Relaxed crystal structures

Ba4Sb4Se11 (Pnnm), relaxed in r2SCAN+rVV10:
{"group": "Pnnm", "cell": {"a": 8.901, "b": 28.017, "c": 9.232}, "sites": [["Ba", "8h", 0.0693, 0.2089, 0.2479], ["Ba", "8h", 0.1501, 0.5597, 0.2469], ["Sb", "4g", 0.0352, 0.9271, 0], ["Sb", "4g", 0.1365, 0.3388, 0], ["Sb", "4g", 0.3702, 0.8433, 0], ["Sb", "4g", 0.4178, 0.4361, 0], ["Se", "4e", 0, 0, 0.2991], ["Se", "4g", 0.1023, 0.4707, 0], ["Se", "4g", 0.1996, 0.1269, 0], ["Se", "4g", 0.2249, 0.765, 0], ["Se", "4g", 0.294, 0.2616, 0], ["Se", "4g", 0.3485, 0.6184, 0], ["Se", "4g", 0.3953, 0.9733, 0], ["Se", "8h", 0.0401, 0.6757, 0.2209], ["Se", "8h", 0.1795, 0.8838, 0.2052]]}

Ba4Sb4S11 (Pnnm), relaxed in r2SCAN+rVV10:
{"group": "Pnnm", "cell": {"a": 8.447, "b": 27.209, "c": 8.928}, "sites": [["Ba", "8h", 0.0664, 0.2078, 0.2486], ["Ba", "8h", 0.1421, 0.5623, 0.2477], ["Sb", "4g", 0.0487, 0.928, 0], ["Sb", "4g", 0.1257, 0.3376, 0], ["Sb", "4g", 0.3791, 0.8432, 0], ["Sb", "4g", 0.4148, 0.4373, 0], ["S", "4e", 0, 0, 0.304], ["S", "4g", 0.0992, 0.4751, 0], ["S", "4g", 0.1857, 0.1245, 0], ["S", "4g", 0.2339, 0.7678, 0], ["S", "4g", 0.286, 0.2633, 0], ["S", "4g", 0.3543, 0.6161, 0], ["S", "4g", 0.3974, 0.978, 0], ["S", "8h", 0.0462, 0.6785, 0.2179], ["S", "8h", 0.1905, 0.8843, 0.2002]]}

Ba4Bi4Se11 (Pnnm), relaxed in r2SCAN+rVV10:
{"group": "Pnnm", "cell": {"a": 9.166, "b": 28.047, "c": 9.179}, "sites": [["Ba", "8h", 0.0609, 0.2095, 0.2469], ["Ba", "8h", 0.1634, 0.5584, 0.2468], ["Bi", "4g", 0.0536, 0.9304, 0], ["Bi", "4g", 0.1204, 0.3415, 0], ["Bi", "4g", 0.3871, 0.8421, 0], ["Bi", "4g", 0.4148, 0.4327, 0], ["Se", "4e", 0, 0, 0.2897], ["Se", "4g", 0.0903, 0.4686, 0], ["Se", "4g", 0.1879, 0.1232, 0], ["Se", "4g", 0.2359, 0.7621, 0], ["Se", "4g", 0.2823, 0.2625, 0], ["Se", "4g", 0.3447, 0.6203, 0], ["Se", "4g", 0.4064, 0.9703, 0], ["Se", "8h", 0.0595, 0.6752, 0.2303], ["Se", "8h", 0.1834, 0.8808, 0.2158]]}

Ba4As4Se11 (Pnnm), relaxed in r2SCAN+rVV10:
{"group": "Pnnm", "cell": {"a": 8.705, "b": 27.555, "c": 9.13}, "sites": [["Ba", "8h", 0.075, 0.21, 0.2491], ["Ba", "8h", 0.1489, 0.5595, 0.2484], ["As", "4g", 0.0236, 0.9211, 0], ["As", "4g", 0.1446, 0.3385, 0], ["As", "4g", 0.3424, 0.8438, 0], ["As", "4g", 0.4273, 0.4403, 0], ["Se", "4e", 0, 0, 0.3077], ["Se", "4g", 0.1032, 0.4701, 0], ["Se", "4g", 0.2011, 0.1299, 0], ["Se", "4g", 0.2141, 0.7676, 0], ["Se", "4g", 0.2963, 0.2649, 0], ["Se", "4g", 0.3606, 0.6152, 0], ["Se", "4g", 0.3929, 0.9728, 0], ["Se", "8h", 0.0205, 0.673, 0.2113], ["Se", "8h", 0.1769, 0.8848, 0.1922]]}

Ra4Sb4Se11 (Pnnm), relaxed in r2SCAN+rVV10:
{"group": "Pnnm", "cell": {"a": 8.962, "b": 28.603, "c": 9.41}, "sites": [["Ra", "8h", 0.0648, 0.2083, 0.2486], ["Ra", "8h", 0.1481, 0.5606, 0.2477], ["Sb", "4g", 0.0408, 0.9266, 0], ["Sb", "4g", 0.1349, 0.338, 0], ["Sb", "4g", 0.3712, 0.8435, 0], ["Sb", "4g", 0.4159, 0.4378, 0], ["Se", "4e", 0, 0, 0.3024], ["Se", "4g", 0.1037, 0.4718, 0], ["Se", "4g", 0.1909, 0.1271, 0], ["Se", "4g", 0.2274, 0.7669, 0], ["Se", "4g", 0.2899, 0.2621, 0], ["Se", "4g", 0.3573, 0.6174, 0], ["Se", "4g", 0.3957, 0.9738, 0], ["Se", "8h", 0.0394, 0.6761, 0.2177], ["Se", "8h", 0.189, 0.8855, 0.2011]]}

Ba4Sb4Te11 (Pnnm), relaxed in r2SCAN+rVV10:
{"group": "Pnnm", "cell": {"a": 9.643, "b": 29.617, "c": 9.771}, "sites": [["Ba", "8h", 0.0747, 0.2102, 0.2467], ["Ba", "8h", 0.1549, 0.5572, 0.2467], ["Sb", "4g", 0.0245, 0.9269, 0], ["Sb", "4g", 0.1471, 0.3417, 0], ["Sb", "4g", 0.3588, 0.8441, 0], ["Sb", "4g", 0.4232, 0.4353, 0], ["Te", "4e", 0, 0, 0.2925], ["Te", "4g", 0.1045, 0.4663, 0], ["Te", "4g", 0.2111, 0.1285, 0], ["Te", "4g", 0.2131, 0.7625, 0], ["Te", "4g", 0.3042, 0.2619, 0], ["Te", "4g", 0.3395, 0.6204, 0], ["Te", "4g", 0.3911, 0.9692, 0], ["Te", "8h", 0.0314, 0.6725, 0.2259], ["Te", "8h", 0.1687, 0.8824, 0.2111]]}
